Relaxed point defects in Fe2Co5 (C2/m)

Each is one defect in a periodic cell, named by the atoms that it adds and removes. Nearby atoms may have rearranged, and its site needn't be the most stable one. Unless it was free, the lattice is the bulk crystal's, which may come from another functional.

Rh in place of one Fe atom (Co60Fe23Rh, net moment 180.9 μB), relaxed in r2SCAN:
84
Lattice="8.0283 0 6.2415 0.9062 8.4419 -6.2465 -0.9062 8.4419 6.2465" pbc="T T T"
Co 1.809 8.442 -3.584
Co 3.566 6.998 -2.628
Co 3.566 9.885 -2.628
Fe 0.897 4.226 -1.787
Fe 0.895 7.038 -1.791
Fe 5.359 8.442 -1.806
Fe 0.895 9.846 -1.791
Fe 0.897 12.657 -1.787
Co 2.669 5.622 -0.878
Co 2.669 8.442 -0.878
Co 2.669 11.261 -0.878
Co 4.467 4.221 0
Co 0 5.631 0.002
Co 4.47 7.035 0.001
Co 4.47 9.849 0.001
Co 0 11.253 0.002
Co 4.467 12.663 0
Co 1.744 1.451 0.857
Co 1.795 4.226 0.889
Co 6.266 5.625 0.88
Co 1.796 7.035 0.887
Co 6.264 8.442 0.879
Co 1.796 9.849 0.887
Co 6.266 11.258 0.88
Co 1.795 12.658 0.889
Co 1.744 15.432 0.857
Fe 3.569 2.8 1.789
Fe 3.571 5.627 1.788
Fe 8.035 7.036 1.787
Fe 3.571 8.442 1.788
Fe 8.035 9.848 1.787
Fe 3.571 11.257 1.788
Fe 3.569 14.084 1.789
Co 0.876 2.821 2.675
Co 5.35 4.221 2.665
Co 0.88 5.627 2.675
Co 5.352 7.033 2.665
Co 0.883 8.442 2.676
Co 5.352 9.85 2.665
Co 0.88 11.256 2.675
Co 5.35 12.663 2.665
Co 0.876 14.062 2.675
Co 7.153 2.819 3.573
Co 2.68 4.223 3.57
Co 7.147 5.628 3.568
Co 2.678 7.034 3.569
Co 7.151 8.442 3.567
Co 2.678 9.85 3.569
Co 7.147 11.255 3.568
Co 2.68 12.66 3.57
Co 7.153 14.065 3.573
Fe 4.464 5.622 4.442
Fe 4.463 8.442 4.442
Fe 4.464 11.262 4.442
Fe 4.46 2.822 4.461
Fe -0.005 7.034 4.453
Fe -0.005 9.849 4.453
Fe 4.46 14.062 4.461
Co 6.23 1.409 5.361
Co 6.233 4.227 5.354
Co 1.765 5.623 5.356
Co 6.235 7.038 5.356
Co 1.774 8.442 5.39
Co 6.235 9.846 5.356
Co 1.765 11.261 5.356
Co 6.233 12.657 5.354
Co 6.23 15.475 5.361
Co 8.021 0 6.236
Co 8.02 2.823 6.238
Co 3.587 7.002 6.192
Co 8.026 8.442 6.242
Co 3.587 9.882 6.192
Co 8.02 14.061 6.238
Co 5.362 5.625 7.127
Co 5.329 8.442 7.139
Co 5.362 11.258 7.127
Fe 7.13 4.223 8.031
Fe 7.132 7.038 8.03
Rh 2.654 8.442 8.027
Fe 7.132 9.846 8.03
Fe 7.13 12.661 8.031
Co 4.484 6.998 8.941
Co 4.484 9.886 8.941
Co 6.245 8.442 9.823

Rh in place of one Co atom (Co59Fe24Rh, net moment 181.7 μB), relaxed in r2SCAN:
84
Lattice="8.0283 0 6.2415 0.9062 8.4419 -6.2465 -0.9062 8.4419 6.2465" pbc="T T T"
Co 1.787 8.442 -3.579
Co 3.584 7.032 -2.675
Co 3.584 9.852 -2.675
Fe 0.897 4.221 -1.788
Fe 0.899 7.035 -1.786
Fe 5.356 8.442 -1.798
Fe 0.899 9.848 -1.786
Fe 0.897 12.663 -1.788
Co 2.671 5.625 -0.889
Co 2.672 8.442 -0.891
Co 2.671 11.258 -0.889
Rh 0 0 0
Co 0 2.808 0
Co 4.467 4.221 -0.003
Co 0 5.626 0
Co 4.463 7.035 -0.004
Co 0 8.442 0
Co 4.463 9.849 -0.004
Co 0 11.258 0
Co 0 14.076 0
Co 1.843 1.442 0.909
Co 1.8 4.22 0.88
Co 6.258 5.629 0.884
Co 1.799 7.034 0.879
Co 6.268 8.442 0.875
Co 1.799 9.85 0.879
Co 6.258 11.255 0.884
Co 1.8 12.663 0.88
Co 1.843 15.442 0.909
Fe 3.583 2.824 1.793
Fe 3.571 5.63 1.786
Fe 8.015 7.004 1.828
Fe 3.573 8.442 1.785
Fe 8.015 9.88 1.828
Fe 3.571 11.254 1.786
Fe 3.583 14.06 1.793
Co 0.881 2.818 2.676
Co 5.35 4.227 2.673
Co 0.887 5.622 2.659
Co 5.345 7.037 2.672
Co 0.887 8.442 2.663
Co 5.345 9.847 2.672
Co 0.887 11.262 2.659
Co 5.35 12.657 2.673
Co 0.881 14.065 2.676
Co 7.147 2.818 3.565
Co 2.678 4.227 3.569
Co 7.142 5.622 3.582
Co 2.683 7.037 3.569
Co 7.142 8.442 3.578
Co 2.683 9.847 3.569
Co 7.142 11.262 3.582
Co 2.678 12.657 3.569
Co 7.147 14.065 3.565
Fe 4.445 2.824 4.448
Fe 0.013 7.004 4.413
Fe 0.013 9.88 4.413
Fe 4.445 14.06 4.448
Fe 4.457 5.63 4.456
Fe 4.455 8.442 4.457
Fe 4.457 11.254 4.456
Co 6.185 1.442 5.333
Co 6.185 15.442 5.333
Co 6.228 4.22 5.361
Co 1.77 5.629 5.357
Co 6.23 7.034 5.362
Co 1.761 8.442 5.366
Co 6.23 9.85 5.362
Co 1.77 11.255 5.357
Co 6.228 12.663 5.361
Co 3.561 4.221 6.244
Co 3.565 7.035 6.245
Co 3.565 9.849 6.245
Co 5.357 5.625 7.131
Co 5.357 8.442 7.133
Co 5.357 11.258 7.131
Fe 7.132 4.221 8.03
Fe 7.129 7.035 8.027
Fe 2.672 8.442 8.039
Fe 7.129 9.848 8.027
Fe 7.132 12.663 8.03
Co 4.444 7.032 8.916
Co 4.444 9.852 8.916
Co 6.242 8.442 9.821

Ir in place of one Fe atom (Co60Fe23Ir, net moment 180.8 μB), relaxed in r2SCAN:
84
Lattice="8.0283 0 6.2415 0.9062 8.4419 -6.2465 -0.9062 8.4419 6.2465" pbc="T T T"
Co 1.803 8.442 -3.581
Co 3.568 6.998 -2.628
Co 3.568 9.886 -2.628
Fe 0.896 4.226 -1.787
Fe 0.895 7.038 -1.79
Fe 5.36 8.442 -1.799
Fe 0.895 9.846 -1.79
Fe 0.896 12.657 -1.787
Co 2.668 5.622 -0.877
Co 2.666 8.442 -0.875
Co 2.668 11.261 -0.877
Co 4.467 4.22 0
Co 0 5.631 0.002
Co 4.47 7.035 0.002
Co 4.47 9.849 0.002
Co 0 11.253 0.002
Co 4.467 12.664 0
Co 1.745 1.454 0.858
Co 1.796 4.226 0.889
Co 6.266 5.625 0.88
Co 1.796 7.034 0.888
Co 6.263 8.442 0.878
Co 1.796 9.849 0.888
Co 6.266 11.259 0.88
Co 1.796 12.658 0.889
Co 1.745 15.43 0.858
Fe 3.569 2.804 1.788
Fe 3.571 5.626 1.788
Fe 8.035 7.036 1.787
Fe 3.57 8.442 1.788
Fe 8.035 9.848 1.787
Fe 3.571 11.258 1.788
Fe 3.569 14.079 1.788
Co 0.873 2.823 2.677
Co 5.351 4.221 2.665
Co 0.88 5.627 2.675
Co 5.352 7.033 2.664
Co 0.884 8.442 2.677
Co 5.352 9.851 2.664
Co 0.88 11.256 2.675
Co 5.351 12.663 2.665
Co 0.873 14.061 2.677
Co 7.154 2.819 3.572
Co 2.68 4.223 3.569
Co 7.147 5.629 3.568
Co 2.679 7.034 3.568
Co 7.151 8.442 3.566
Co 2.679 9.85 3.568
Co 7.147 11.255 3.568
Co 2.68 12.661 3.569
Co 7.154 14.064 3.572
Fe 4.465 5.621 4.44
Fe 4.464 8.442 4.439
Fe 4.465 11.263 4.44
Fe 4.461 2.825 4.463
Fe -0.005 7.034 4.453
Fe -0.005 9.85 4.453
Fe 4.461 14.059 4.463
Co 6.23 1.409 5.361
Co 6.233 4.227 5.354
Co 1.763 5.62 5.353
Co 6.235 7.038 5.355
Co 1.771 8.442 5.384
Co 6.235 9.846 5.355
Co 1.763 11.264 5.353
Co 6.233 12.657 5.354
Co 6.23 15.474 5.361
Co 8.019 0 6.235
Co 8.019 2.823 6.237
Co 3.588 7.001 6.191
Co 8.024 8.442 6.243
Co 3.588 9.882 6.191
Co 8.019 14.06 6.237
Co 5.365 5.624 7.126
Co 5.336 8.442 7.136
Co 5.365 11.26 7.126
Fe 7.131 4.223 8.031
Fe 7.132 7.038 8.031
Ir 2.655 8.442 8.026
Fe 7.132 9.846 8.031
Fe 7.131 12.66 8.031
Co 4.481 6.997 8.943
Co 4.481 9.886 8.943
Co 6.247 8.442 9.823

Ir in place of one Co atom (Co59Fe24Ir, net moment 181.6 μB), relaxed in r2SCAN:
84
Lattice="8.0283 0 6.2415 0.9062 8.4419 -6.2465 -0.9062 8.4419 6.2465" pbc="T T T"
Co 1.789 8.444 -3.567
Co 3.616 7.007 -2.722
Co 3.616 9.881 -2.722
Fe 0.899 4.223 -1.782
Fe 0.844 7 -1.814
Fe 5.366 8.444 -1.795
Fe 0.843 9.888 -1.814
Fe 0.899 12.664 -1.782
Co 2.668 5.646 -0.889
Ir 2.66 8.444 -0.892
Co 2.668 11.241 -0.889
Co 0.006 0.002 0.006
Co 0.003 2.819 0.005
Co 4.512 7.005 0.018
Co 0.007 8.444 -0.003
Co 4.512 9.882 0.018
Co 0.003 14.068 0.005
Co 1.802 1.411 0.883
Co 1.802 4.223 0.884
Co 6.278 5.62 0.887
Co 1.779 6.995 0.942
Co 6.275 8.444 0.888
Co 1.778 9.892 0.942
Co 6.278 11.267 0.887
Co 1.802 12.664 0.884
Co 1.802 15.476 0.883
Fe 3.582 2.824 1.772
Fe 3.576 5.622 1.795
Fe 8.042 7.035 1.782
Fe 3.567 8.444 1.787
Fe 8.042 9.852 1.782
Fe 3.576 11.265 1.795
Fe 3.582 14.063 1.772
Co 0.883 2.821 2.67
Co 5.353 4.217 2.668
Co 0.878 5.62 2.692
Co 5.349 7.033 2.671
Co 0.881 8.443 2.691
Co 5.349 9.854 2.671
Co 0.878 11.267 2.692
Co 5.353 12.67 2.668
Co 0.883 14.066 2.67
Co 7.15 2.814 3.573
Co 2.683 4.22 3.573
Co 7.136 5.617 3.563
Co 2.684 7.034 3.58
Co 7.137 8.443 3.562
Co 2.684 9.853 3.58
Co 7.136 11.27 3.563
Co 2.683 12.667 3.573
Co 7.15 14.073 3.573
Fe 4.47 2.818 4.449
Fe 4.46 8.443 4.449
Fe 4.47 14.069 4.449
Fe 4.461 5.626 4.453
Fe -0.008 7.035 4.464
Fe -0.008 9.852 4.464
Fe 4.461 11.261 4.453
Co 6.24 1.408 5.359
Co 6.235 4.222 5.358
Co 1.769 5.624 5.361
Co 6.229 7.037 5.358
Co 1.768 8.443 5.361
Co 6.229 9.85 5.358
Co 1.769 11.263 5.361
Co 6.234 12.665 5.358
Co 6.24 15.479 5.359
Co 3.566 4.219 6.239
Co 8.024 5.627 6.248
Co 3.567 7.035 6.238
Co 3.567 9.852 6.238
Co 8.024 11.26 6.248
Co 3.566 12.668 6.239
Co 5.363 5.629 7.127
Co 5.364 8.443 7.125
Co 5.363 11.258 7.127
Fe 7.136 4.227 8.037
Fe 7.133 7.039 8.036
Fe 2.677 8.443 8.021
Fe 7.133 9.848 8.036
Fe 7.136 12.66 8.037
Co 4.453 7.037 8.911
Co 4.453 9.85 8.911
Co 6.242 8.443 9.821

Al in place of one Fe atom (AlCo60Fe23, net moment 179.3 μB), relaxed in r2SCAN:
84
Lattice="8.0283 0 6.2415 0.9062 8.4419 -6.2465 -0.9062 8.4419 6.2465" pbc="T T T"
Co 1.8 8.442 -3.58
Co 3.573 7.017 -2.65
Co 3.573 9.867 -2.65
Fe 0.896 4.223 -1.789
Fe 0.897 7.035 -1.79
Fe 5.359 8.442 -1.806
Fe 0.897 9.849 -1.79
Fe 0.896 12.661 -1.789
Co 2.67 5.626 -0.883
Co 2.67 8.442 -0.881
Co 2.67 11.258 -0.883
Co 4.467 4.218 0.001
Co 0.001 5.629 0.001
Co 4.467 7.034 -0.003
Co 0 8.442 0
Co 4.467 9.85 -0.003
Co 0.001 11.255 0.001
Co 4.467 12.666 0.001
Co 1.77 1.427 0.869
Co 1.797 4.219 0.885
Co 6.264 5.627 0.882
Co 1.796 7.034 0.887
Co 6.263 8.442 0.879
Co 1.796 9.85 0.887
Co 6.264 11.256 0.882
Co 1.797 12.665 0.885
Co 1.77 15.457 0.869
Fe 3.57 2.796 1.788
Fe 3.571 5.626 1.788
Fe 8.036 7.035 1.784
Fe 3.571 8.442 1.787
Fe 8.036 9.849 1.784
Fe 3.571 11.258 1.788
Fe 3.57 14.088 1.788
Co 0.879 2.816 2.672
Co 5.349 4.219 2.668
Co 0.882 5.627 2.671
Co 5.35 7.035 2.667
Co 0.883 8.442 2.674
Co 5.35 9.849 2.667
Co 0.882 11.257 2.671
Co 5.349 12.665 2.668
Co 0.879 14.067 2.672
Co 7.151 2.816 3.572
Co 2.68 4.219 3.57
Co 7.146 5.629 3.57
Co 2.68 7.034 3.571
Co 7.148 8.442 3.569
Co 2.68 9.849 3.571
Co 7.146 11.255 3.57
Co 2.68 12.665 3.57
Co 7.151 14.068 3.572
Fe 4.46 8.442 4.449
Fe 4.459 2.818 4.458
Fe 4.458 5.628 4.451
Fe -0.008 7.034 4.457
Fe -0.008 9.85 4.457
Fe 4.458 11.256 4.451
Fe 4.459 14.065 4.458
Co 6.229 1.407 5.356
Co 6.233 4.223 5.357
Co 1.765 5.625 5.356
Co 6.232 7.036 5.358
Co 1.768 8.442 5.371
Co 6.232 9.848 5.358
Co 1.765 11.259 5.356
Co 6.233 12.661 5.357
Co 6.229 15.477 5.356
Co 8.024 0 6.239
Co 8.024 2.818 6.241
Co 3.572 7.019 6.221
Co 3.572 9.865 6.221
Co 8.024 14.066 6.241
Co 5.359 5.626 7.127
Co 5.348 8.442 7.134
Co 5.359 11.257 7.127
Fe 7.13 4.221 8.032
Fe 7.133 7.035 8.033
Al 2.668 8.442 8.034
Fe 7.133 9.848 8.033
Fe 7.13 12.662 8.032
Co 4.466 7.016 8.928
Co 4.466 9.867 8.928
Co 6.243 8.442 9.819

Al in place of one Co atom (AlCo59Fe24, net moment 180 μB), relaxed in r2SCAN:
84
Lattice="8.0283 0 6.2415 0.9062 8.4419 -6.2465 -0.9062 8.4419 6.2465" pbc="T T T"
Co 0.907 8.442 -6.244
Co 1.787 8.442 -3.559
Co 3.594 7.01 -2.699
Co 3.594 9.874 -2.699
Fe 0.895 4.218 -1.79
Fe 0.864 7.01 -1.804
Fe 5.356 8.442 -1.792
Fe 0.864 9.874 -1.804
Fe 0.895 12.666 -1.79
Co 2.668 5.629 -0.891
Al 2.727 8.442 -0.876
Co 2.668 11.255 -0.891
Co 0.001 2.813 0
Co 4.496 7.013 0.013
Co 0.017 8.442 -0.008
Co 4.496 9.871 0.013
Co 0.001 14.07 0
Co 1.797 1.407 0.886
Co 1.794 4.223 0.886
Co 6.276 5.616 0.887
Co 1.782 7.015 0.908
Co 6.267 8.442 0.883
Co 1.782 9.869 0.908
Co 6.276 11.268 0.887
Co 1.794 12.661 0.886
Co 1.797 15.477 0.886
Fe 3.573 2.816 1.782
Fe 3.572 5.624 1.788
Fe 8.038 7.034 1.786
Fe 3.566 8.442 1.778
Fe 8.038 9.849 1.786
Fe 3.572 11.26 1.788
Fe 3.573 14.068 1.782
Co 0.88 2.817 2.669
Co 5.349 4.218 2.669
Co 0.877 5.624 2.681
Co 5.348 7.032 2.667
Co 0.881 8.442 2.673
Co 5.348 9.851 2.667
Co 0.877 11.259 2.681
Co 5.349 12.666 2.669
Co 0.88 14.067 2.669
Co 7.145 2.811 3.57
Co 2.68 4.22 3.574
Co 7.143 5.622 3.567
Co 2.677 7.034 3.57
Co 7.138 8.442 3.566
Co 2.677 9.85 3.57
Co 7.143 11.261 3.567
Co 2.68 12.663 3.574
Co 7.145 14.072 3.57
Fe 4.454 8.442 4.449
Fe 4.461 2.816 4.454
Fe 4.458 5.629 4.453
Fe -0.011 7.036 4.459
Fe -0.011 9.848 4.459
Fe 4.458 11.255 4.453
Fe 4.461 14.068 4.454
Co 6.232 1.407 5.359
Co 6.231 4.221 5.356
Co 1.762 5.628 5.36
Co 6.229 7.037 5.356
Co 1.763 8.442 5.358
Co 6.229 9.847 5.356
Co 1.762 11.256 5.36
Co 6.231 12.662 5.356
Co 6.232 15.477 5.359
Co 3.562 4.221 6.243
Co 8.025 5.625 6.244
Co 3.562 7.035 6.241
Co 3.562 9.848 6.241
Co 8.025 11.259 6.244
Co 3.562 12.663 6.243
Co 5.358 5.631 7.128
Co 5.358 8.442 7.128
Co 5.358 11.253 7.128
Fe 7.128 4.223 8.032
Fe 7.13 7.034 8.032
Fe 2.663 8.442 8.03
Fe 7.13 9.85 8.032
Fe 7.128 12.66 8.032
Co 4.443 7.036 8.916
Co 4.443 9.847 8.916
Co 6.238 8.442 9.817

Zr in place of one Fe atom (Co60Fe23Zr, net moment 178.2 μB), relaxed in r2SCAN:
84
Lattice="8.0283 0 6.2415 0.9062 8.4419 -6.2465 -0.9062 8.4419 6.2465" pbc="T T T"
Co 1.761 8.443 -3.563
Co 3.557 6.982 -2.595
Co 3.557 9.904 -2.595
Fe 0.9 4.232 -1.784
Fe 0.894 7.037 -1.782
Fe 5.38 8.444 -1.753
Fe 0.894 9.85 -1.782
Fe 0.9 12.654 -1.784
Co 2.66 5.612 -0.855
Co 2.667 8.444 -0.867
Co 2.66 11.275 -0.856
Co 0.001 5.635 0.005
Co 4.47 7.031 0.007
Co 0.005 8.444 0.005
Co 4.47 9.856 0.007
Co 0.001 11.252 0.005
Co 1.719 1.482 0.846
Co 1.719 15.405 0.846
Co 1.792 4.225 0.893
Co 6.268 5.624 0.88
Co 1.797 7.035 0.897
Co 6.269 8.444 0.885
Co 1.797 9.853 0.897
Co 6.268 11.263 0.88
Co 1.792 12.662 0.893
Fe 3.572 2.85 1.789
Fe 3.574 5.631 1.788
Fe 8.033 7.035 1.783
Fe 3.572 8.444 1.789
Fe 8.033 9.852 1.783
Fe 3.574 11.256 1.788
Fe 3.572 14.037 1.789
Co 0.876 2.818 2.681
Co 5.361 4.223 2.662
Co 0.885 5.626 2.678
Co 5.355 7.036 2.66
Co 0.886 8.444 2.678
Co 5.355 9.851 2.66
Co 0.885 11.261 2.678
Co 5.361 12.664 2.662
Co 0.876 14.069 2.681
Co 7.176 2.839 3.581
Co 2.68 4.222 3.574
Co 7.151 5.633 3.567
Co 2.686 7.031 3.565
Co 7.145 8.444 3.571
Co 2.686 9.856 3.565
Co 7.151 11.254 3.567
Co 2.68 12.665 3.574
Co 7.176 14.048 3.581
Fe 4.474 5.612 4.423
Fe 4.468 8.444 4.44
Fe 4.474 11.275 4.423
Fe 4.464 2.826 4.463
Fe -0.008 7.03 4.457
Fe -0.008 9.857 4.457
Fe 4.464 14.061 4.463
Co 6.24 7.032 5.348
Co 1.753 8.443 5.322
Co 6.24 9.855 5.348
Co 6.236 1.415 5.361
Co 6.234 4.231 5.354
Co 1.765 5.62 5.352
Co 1.765 11.267 5.352
Co 6.234 12.656 5.354
Co 6.236 15.472 5.361
Co 8.023 0.002 6.238
Co 8.001 2.844 6.232
Co 3.569 4.223 6.243
Co 3.603 6.974 6.163
Co 3.603 9.913 6.163
Co 3.569 12.664 6.243
Co 8.001 14.043 6.231
Co 5.372 5.63 7.125
Co 5.4 8.444 7.114
Co 5.372 11.258 7.125
Fe 7.134 4.224 8.034
Fe 7.141 7.036 8.038
Zr 2.669 8.443 8.017
Fe 7.141 9.851 8.038
Fe 7.134 12.663 8.034
Co 4.512 6.974 8.96
Co 4.512 9.913 8.96
Co 6.252 8.443 9.824

Zr in place of one Co atom (Co59Fe24Zr, net moment 178.8 μB), relaxed in r2SCAN:
84
Lattice="8.0283 0 6.2415 0.9062 8.4419 -6.2465 -0.9062 8.4419 6.2465" pbc="T T T"
Co 0.907 8.442 -6.243
Co 1.769 8.442 -3.601
Co 3.622 6.979 -2.757
Co 3.622 9.905 -2.757
Fe 0.888 4.219 -1.782
Fe 0.803 6.976 -1.83
Fe 5.415 8.442 -1.813
Fe 0.803 9.908 -1.83
Fe 0.888 12.665 -1.782
Co 2.66 5.587 -0.892
Zr 2.704 8.442 -0.881
Co 2.66 11.296 -0.892
Co 0.001 2.818 0.007
Co 4.542 6.977 0.034
Co 4.542 9.907 0.034
Co 0.001 14.066 0.007
Co 1.8 1.412 0.882
Co 1.792 4.222 0.89
Co 6.299 5.598 0.896
Co 6.275 8.442 0.887
Co 6.299 11.286 0.896
Co 1.792 12.662 0.89
Co 1.8 15.472 0.882
Co 1.755 6.977 0.97
Co 1.755 9.907 0.97
Fe 3.586 2.833 1.752
Fe 3.572 5.619 1.79
Fe 8.036 7.03 1.781
Fe 3.584 8.442 1.832
Fe 8.036 9.853 1.781
Fe 3.572 11.265 1.79
Fe 3.586 14.05 1.752
Co 0.88 2.819 2.668
Co 5.349 4.212 2.665
Co 0.866 5.606 2.711
Co 5.347 7.025 2.67
Co 0.876 8.442 2.689
Co 5.347 9.859 2.67
Co 0.866 11.278 2.711
Co 5.349 12.672 2.665
Co 0.88 14.064 2.668
Co 7.145 2.81 3.574
Co 2.685 4.219 3.568
Co 7.124 5.604 3.557
Co 2.676 7.027 3.581
Co 7.124 8.442 3.557
Co 2.676 9.856 3.581
Co 7.124 11.279 3.557
Co 2.685 12.665 3.568
Co 7.145 14.074 3.574
Fe 4.467 2.814 4.446
Fe 4.457 5.622 4.449
Fe 4.457 11.262 4.449
Fe 4.467 14.069 4.446
Fe -0.012 7.033 4.47
Fe 4.457 8.442 4.455
Fe -0.012 9.85 4.47
Co 6.242 1.411 5.362
Co 6.231 4.22 5.355
Co 1.762 5.623 5.36
Co 6.219 7.033 5.353
Co 1.765 8.442 5.36
Co 6.219 9.851 5.353
Co 1.762 11.261 5.36
Co 6.231 12.664 5.355
Co 6.242 15.472 5.362
Co 3.571 4.217 6.234
Co 3.564 7.032 6.232
Co 7.997 8.442 6.241
Co 3.564 9.851 6.232
Co 3.571 12.667 6.234
Co 8.018 5.626 6.252
Co 8.018 11.258 6.252
Co 5.361 5.631 7.123
Co 5.355 8.442 7.127
Co 5.361 11.253 7.123
Fe 7.133 4.23 8.037
Fe 7.127 7.034 8.039
Fe 2.672 8.442 8.016
Fe 7.127 9.85 8.039
Fe 7.133 12.654 8.037
Co 4.452 7.032 8.905
Co 4.452 9.852 8.905
Co 6.247 8.442 9.817

Os in place of one Fe atom (Co60Fe23Os, net moment 181.1 μB), relaxed in r2SCAN:
84
Lattice="8.0283 0 6.2415 0.9062 8.4419 -6.2465 -0.9062 8.4419 6.2465" pbc="T T T"
Co 1.787 8.442 -3.575
Co 3.573 7.008 -2.641
Co 3.573 9.875 -2.641
Fe 0.897 4.225 -1.787
Fe 0.895 7.037 -1.789
Fe 5.365 8.442 -1.786
Fe 0.895 9.847 -1.789
Fe 0.897 12.658 -1.787
Co 2.667 5.623 -0.877
Co 2.664 8.442 -0.875
Co 2.667 11.26 -0.877
Co 4.468 4.221 -0.002
Co -0.001 5.63 0.002
Co 4.469 7.035 0.002
Co 4.469 9.849 0.002
Co -0.001 11.253 0.002
Co 1.76 1.442 0.867
Co 1.795 4.224 0.888
Co 6.265 5.625 0.88
Co 1.795 7.034 0.888
Co 6.264 8.442 0.879
Co 1.795 9.85 0.888
Co 6.265 11.259 0.88
Co 1.795 12.66 0.888
Co 1.76 15.441 0.867
Fe 3.569 2.819 1.788
Fe 3.57 5.626 1.787
Fe 8.035 7.035 1.786
Fe 3.57 8.442 1.788
Fe 8.035 9.849 1.786
Fe 3.57 11.258 1.787
Fe 3.569 14.065 1.788
Co 0.874 2.821 2.678
Co 5.352 4.221 2.666
Co 0.881 5.627 2.675
Co 5.351 7.034 2.665
Co 0.883 8.442 2.676
Co 5.351 9.85 2.665
Co 0.881 11.257 2.675
Co 5.352 12.662 2.666
Co 0.874 14.063 2.678
Co 7.154 2.821 3.572
Co 2.68 4.222 3.57
Co 7.148 5.629 3.568
Co 2.679 7.034 3.569
Co 7.149 8.442 3.566
Co 2.679 9.85 3.569
Co 7.148 11.255 3.568
Co 2.68 12.661 3.57
Co 7.154 14.063 3.572
Fe 4.464 5.622 4.441
Fe 4.464 8.442 4.441
Fe 4.464 11.262 4.441
Fe 4.461 2.823 4.462
Fe -0.008 7.033 4.454
Fe -0.008 9.851 4.454
Fe 4.461 14.06 4.462
Co 6.232 1.41 5.36
Co 6.232 4.226 5.355
Co 1.762 5.62 5.353
Co 6.234 7.035 5.354
Co 1.764 8.442 5.361
Co 6.234 9.848 5.354
Co 1.762 11.264 5.353
Co 6.232 12.658 5.355
Co 6.232 15.474 5.36
Co 8.02 0 6.236
Co 8.019 2.823 6.238
Co 3.561 4.221 6.244
Co 3.58 7.008 6.206
Co 8.025 8.442 6.244
Co 3.58 9.875 6.206
Co 8.019 14.061 6.238
Co 5.366 5.624 7.125
Co 5.358 8.442 7.128
Co 5.366 11.259 7.125
Fe 7.131 4.222 8.032
Fe 7.133 7.036 8.032
Os 2.66 8.442 8.028
Fe 7.133 9.847 8.032
Fe 7.131 12.661 8.032
Co 4.47 7.007 8.936
Co 4.47 9.877 8.936
Co 6.248 8.442 9.822

Os in place of one Co atom (Co59Fe24Os, net moment 181.8 μB), relaxed in r2SCAN:
84
Lattice="8.0283 0 6.2415 0.9062 8.4419 -6.2465 -0.9062 8.4419 6.2465" pbc="T T T"
Co 1.785 8.444 -3.572
Co 3.607 7.013 -2.711
Co 3.607 9.874 -2.711
Fe 0.898 4.222 -1.785
Fe 0.852 7.006 -1.81
Fe 5.378 8.444 -1.797
Fe 0.852 9.882 -1.81
Fe 0.898 12.665 -1.785
Co 2.667 5.63 -0.889
Os 2.682 8.444 -0.883
Co 2.666 11.257 -0.889
Co 0.005 0.002 0.006
Co 0.003 2.818 0.005
Co 4.505 7.009 0.015
Co 0 8.444 -0.006
Co 4.505 9.878 0.015
Co 0.003 14.069 0.005
Co 1.8 1.409 0.884
Co 1.8 4.223 0.885
Co 6.28 5.618 0.888
Co 1.781 7.006 0.929
Co 6.276 8.444 0.889
Co 1.781 9.881 0.929
Co 6.28 11.269 0.888
Co 1.8 12.664 0.885
Co 1.8 15.478 0.884
Fe 3.581 2.824 1.771
Fe 3.575 5.622 1.794
Fe 8.041 7.034 1.783
Fe 3.574 8.444 1.799
Fe 8.041 9.853 1.783
Fe 3.575 11.265 1.794
Fe 3.581 14.063 1.771
Co 0.884 2.82 2.669
Co 5.352 4.217 2.668
Co 0.878 5.62 2.692
Co 5.351 7.032 2.671
Co 0.88 8.443 2.688
Co 5.351 9.855 2.671
Co 0.878 11.267 2.692
Co 5.352 12.67 2.668
Co 0.884 14.067 2.669
Co 7.148 2.814 3.573
Co 2.684 4.22 3.572
Co 7.138 5.617 3.564
Co 2.682 7.034 3.579
Co 7.136 8.444 3.562
Co 2.682 9.853 3.579
Co 7.138 11.27 3.564
Co 2.684 12.667 3.572
Co 7.148 14.073 3.573
Fe 4.469 2.818 4.449
Fe 4.469 14.069 4.449
Fe 4.46 5.626 4.453
Fe -0.007 7.035 4.464
Fe 4.46 8.443 4.451
Fe -0.007 9.852 4.464
Fe 4.46 11.261 4.453
Co 6.239 1.41 5.36
Co 6.234 4.222 5.357
Co 1.768 5.624 5.361
Co 6.23 7.036 5.357
Co 1.768 8.443 5.361
Co 6.23 9.851 5.357
Co 1.768 11.263 5.361
Co 6.234 12.665 5.357
Co 6.239 15.477 5.36
Co 3.567 4.22 6.24
Co 8.024 5.627 6.249
Co 3.566 7.035 6.24
Co 3.566 9.852 6.24
Co 8.024 11.26 6.249
Co 3.567 12.667 6.24
Co 5.364 5.63 7.126
Co 5.364 8.443 7.125
Co 5.364 11.257 7.126
Fe 7.136 4.227 8.036
Fe 7.133 7.038 8.036
Fe 2.675 8.443 8.022
Fe 7.133 9.849 8.036
Fe 7.136 12.66 8.036
Co 4.451 7.036 8.911
Co 4.451 9.851 8.911
Co 6.242 8.443 9.82
